Relaxed point defects in TiO (P-62m)

Each is one defect in a periodic cell, named by the atoms that it adds and removes. Nearby atoms may have rearranged, and its site needn't be the most stable one. Unless it was free, the lattice is the bulk crystal's, which may come from another functional.

One Ti vacancy (O36Ti35), relaxed in r2SCAN:
71
Lattice="-2.4898 4.3124 -8.5988 2.4898 -4.3124 -8.5988 -4.9795 -8.6248 0" pbc="T T T"
O -3.428 -6.033 -14.3
Ti -2.498 -4.335 -14.316
O -0.98 -1.695 -14.324
Ti -0.016 0.018 -14.316
Ti -4.981 -5.747 -12.986
Ti -2.488 -7.188 -12.903
Ti 0.003 -2.872 -12.89
Ti -2.493 -1.442 -12.901
Ti -4.978 -8.619 -11.465
O -5.96 -6.922 -11.483
O -0.977 -6.926 -11.465
O -3.477 -6.007 -11.48
O -5.508 -4.314 -11.48
Ti -2.493 -4.315 -11.467
O -0.531 -4.314 -11.462
O -3.467 -2.613 -11.465
O -0.981 -1.695 -11.462
O -3.021 -0.002 -11.468
O -3.47 -11.234 -11.447
O -3.019 -8.626 -11.45
Ti -2.497 -7.181 -10.027
Ti -0.003 -5.754 -10.029
Ti -4.983 -5.743 -10.046
Ti -4.978 -2.876 -10.027
Ti -0.001 -2.878 -10.021
Ti -2.485 -1.436 -10.029
Ti -2.487 1.441 -10.04
Ti -2.491 -10.06 -9.944
Ti -4.957 -8.614 -8.615
O -3.022 -8.573 -8.63
O -5.958 -6.923 -8.609
O -0.987 -6.949 -8.582
O -3.482 -5.997 -8.596
O -5.527 -4.296 -8.584
Ti -2.493 -4.312 -8.598
O -0.537 -4.324 -8.592
Ti 2.474 -4.294 -8.614
O -3.458 -2.612 -8.592
O 1.468 -2.639 -8.628
O -5.918 -1.721 -8.63
O -0.958 -1.687 -8.581
O -3.021 0.002 -8.607
Ti -2.547 -7.229 -7.166
Ti 0 -5.764 -7.166
Ti -4.995 -5.74 -7.166
Ti 0.065 -2.9 -7.166
Ti -4.992 -2.803 -7.166
Ti -2.477 -1.427 -7.166
Ti -2.49 1.439 -7.166
O -0.958 -1.687 -5.75
Ti -4.957 -8.614 -5.716
O -3.022 -8.573 -5.702
O -5.958 -6.923 -5.722
O -0.987 -6.949 -5.749
O -3.482 -5.997 -5.735
O -5.527 -4.296 -5.747
Ti -2.493 -4.312 -5.733
O -0.537 -4.324 -5.739
O -3.458 -2.612 -5.739
O 1.468 -2.639 -5.703
O -3.021 0.002 -5.725
Ti -2.497 -7.181 -4.304
Ti -4.983 -5.743 -4.285
Ti -0.001 -2.878 -4.311
Ti -2.485 -1.436 -4.303
Ti -4.978 -8.619 -2.866
O -3.477 -6.007 -2.851
Ti -2.493 -4.315 -2.865
O -0.981 -1.695 -2.869
Ti -2.498 -4.335 -0.015
O -0.98 -1.695 -0.007

One O vacancy (O35Ti36), relaxed in r2SCAN:
71
Lattice="-2.4898 4.3124 -8.5988 2.4898 -4.3124 -8.5988 -4.9795 -8.6248 0" pbc="T T T"
Ti -4.947 -8.626 -14.352
O -3.476 -6.023 -14.328
Ti -2.494 -4.321 -14.333
O -0.978 -1.688 -14.335
Ti -2.483 -7.188 -12.887
Ti -4.976 -5.758 -12.908
Ti -0.002 -2.871 -12.896
Ti -2.489 -1.434 -12.9
Ti -4.982 -8.617 -11.464
O -3.017 -8.629 -11.456
O -0.976 -6.926 -11.456
O -3.467 -6.019 -11.462
O -5.476 -4.314 -11.511
Ti -2.497 -4.312 -11.465
O -0.536 -4.311 -11.462
O -3.465 -2.606 -11.467
O 1.51 -2.625 -11.457
O -0.979 -1.694 -11.462
O -3.02 0.004 -11.462
O -0.989 1.704 -11.474
Ti -2.494 -10.078 -10.029
Ti -2.485 -7.192 -10.025
Ti -4.979 -5.734 -10.036
Ti -0.004 -5.742 -10.028
Ti -4.977 -2.893 -10.036
Ti -0.005 -2.881 -10.028
Ti -2.486 -1.431 -10.028
Ti -2.495 1.452 -10.031
Ti -4.988 -8.605 -8.599
O -3.02 -8.638 -8.599
O -5.961 -6.867 -8.599
O -0.98 -6.934 -8.599
O -3.499 -6.033 -8.599
O 1.51 -5.984 -8.599
Ti -7.417 -4.313 -8.599
Ti -2.55 -4.313 -8.599
O -0.561 -4.312 -8.599
O -3.498 -2.592 -8.599
O 1.51 -2.642 -8.599
O -5.959 -1.76 -8.599
O -0.982 -1.69 -8.599
Ti -4.987 -0.021 -8.599
O -3.021 0.013 -8.599
Ti -2.494 -10.078 -7.169
Ti -2.485 -7.192 -7.172
Ti -4.979 -5.734 -7.161
Ti -0.004 -5.742 -7.17
Ti -4.977 -2.893 -7.161
Ti -0.005 -2.881 -7.17
Ti -2.486 -1.431 -7.169
Ti -2.495 1.452 -7.166
Ti -4.982 -8.617 -5.734
O -3.017 -8.629 -5.742
O -0.976 -6.926 -5.741
O -3.467 -6.019 -5.735
O -5.476 -4.314 -5.687
Ti -2.497 -4.312 -5.732
O -0.536 -4.311 -5.736
O -3.465 -2.606 -5.731
O 1.51 -2.625 -5.741
O -0.979 -1.694 -5.736
O -3.02 0.004 -5.736
O -0.989 1.704 -5.724
Ti -2.483 -7.188 -4.31
Ti -4.976 -5.758 -4.289
Ti -0.002 -2.871 -4.302
Ti -2.489 -1.434 -4.297
O -3.476 -6.023 -2.869
Ti -2.494 -4.321 -2.864
O -0.978 -1.688 -2.863
Ti -4.947 -8.626 -2.846
